Relaxed structures: Al0.625Ga0.375As/Al0.25Ga0.75As0.5625Sb0.4375 on GaAs(001)

Each layer is strained to the substrate's lattice, and an alloy is one quasirandom cell.

A superlattice of the two layers (Al24As39Ga24Sb9), relaxed in r2SCAN:
96
Lattice="7.9917 0 0 0 7.9917 0 0 0 35.1395" pbc="T T T"
Al 3.993 0.005 0.622
Al 0.002 0.09 0.693
Al 7.97 3.916 0.732
Ga 4.014 3.997 0.652
As 2.017 0.016 2.09
As 5.975 0.013 2.086
As 2.014 3.986 2.099
As 5.973 3.985 2.133
Al 2.019 2 3.536
Al 5.972 1.989 3.544
Al 1.998 5.997 3.51
Al 5.991 6.004 3.52
As 0.001 1.994 4.938
As 0 6 4.937
As 3.994 5.998 4.942
As 3.995 1.995 4.975
Al 0.004 0.001 6.369
Ga -0.001 3.997 6.368
Ga 3.996 4.003 6.38
Ga 3.996 7.986 6.386
As 1.996 3.998 7.799
As 5.996 3.998 7.8
As 1.994 7.99 7.798
As 5.999 7.99 7.799
Al 1.998 1.996 9.213
Ga 5.992 1.997 9.225
Al 1.998 5.996 9.216
Ga 5.993 5.994 9.228
As 0.007 1.992 10.645
As 3.99 1.99 10.646
As 0.007 5.999 10.642
As 3.99 6 10.647
Al 0.007 3.998 12.051
Ga 3.991 3.995 12.061
Al 4.002 7.991 12.084
Al 7.989 7.988 12.075
As 1.991 3.997 13.495
As 6.002 3.996 13.46
As 1.996 7.986 13.505
As 5.999 7.986 13.512
Al 1.99 2 14.919
Al 6.005 2.024 14.899
Al 2 5.987 14.934
Al 5.993 5.961 14.911
As 4.008 2.014 16.308
As 7.983 2.017 16.349
As 4.008 5.967 16.347
As 7.98 5.968 16.348
Al 4.078 0.013 17.706
Al 7.903 7.986 17.734
Ga 0.006 3.996 17.824
Ga 3.991 3.968 17.795
As 5.977 0.018 19.219
As 5.982 3.98 19.222
Sb 2.008 0.015 19.271
As 2.014 3.967 19.27
Ga 5.94 5.991 20.611
Ga 5.992 2.005 20.683
Al 1.997 2.089 20.84
Ga 2.092 5.898 20.757
As 4.046 2.014 22.182
As 7.937 2.013 22.195
As 4.067 5.978 22.176
Sb 7.958 5.98 22.237
Al 4.095 0.002 23.594
Ga 4.091 3.996 23.621
Ga 7.899 0.116 23.734
Ga 7.88 3.881 23.744
Sb 2.036 0.043 25.214
As 5.948 0.034 25.196
Sb 2.025 3.955 25.214
As 5.947 3.956 25.187
Ga 5.982 5.97 26.563
Ga 5.913 2.017 26.68
Ga 1.98 5.995 26.778
Ga 2.118 1.999 26.901
As 4.082 2.021 28.307
Sb 7.946 2.008 28.316
Sb 4.051 5.982 28.294
Sb 7.911 5.975 28.307
Al 4.121 0.118 29.8
Ga 4.029 3.903 29.872
Al 7.84 7.986 29.94
Ga 7.974 3.992 29.987
Sb 2.031 0.031 31.347
As 2.042 3.946 31.348
As 5.931 0.042 31.425
As 5.96 3.966 31.39
Ga 2.116 5.893 32.812
Ga 5.884 5.984 32.777
Ga 5.981 2.02 32.894
Al 1.996 2.091 32.944
As 7.976 2.023 34.347
As 4.007 5.979 34.34
Sb 7.986 5.978 34.291
As 4 2.018 34.352
